Relaxed crystal structures

LaIr2P2 (C2), relaxed in PBE:
{"group": "C2", "cell": {"a": 11.269, "b": 7.058, "c": 7.124, "beta": 91.39}, "sites": [["La", "2a", 0, 0, 0], ["La", "4c", 0.2028, 0.4243, 0.6636], ["Ir", "2a", 0, 0.4631, 0], ["Ir", "2b", 0, 0.1072, 0.5], ["Ir", "4c", 0.0698, 0.6469, 0.3343], ["Ir", "4c", 0.2511, 0.8575, 0.8409], ["P", "4c", 0.0617, 0.3123, 0.285], ["P", "4c", 0.1002, 0.8345, 0.6178], ["P", "4c", 0.173, 0.6496, 0.0492]]}

ThIr2P2 (P3121), relaxed in PBE:
{"group": "P3_121", "cell": {"a": 6.738, "c": 7.147}, "sites": [["Th", "3a", 0.3875, 0, "1/3"], ["Ir", "3a", 0.8679, 0, "1/3"], ["Ir", "3b", 0.5118, 0, "5/6"], ["P", "6c", 0.8695, 0.6522, 0.3897]]}
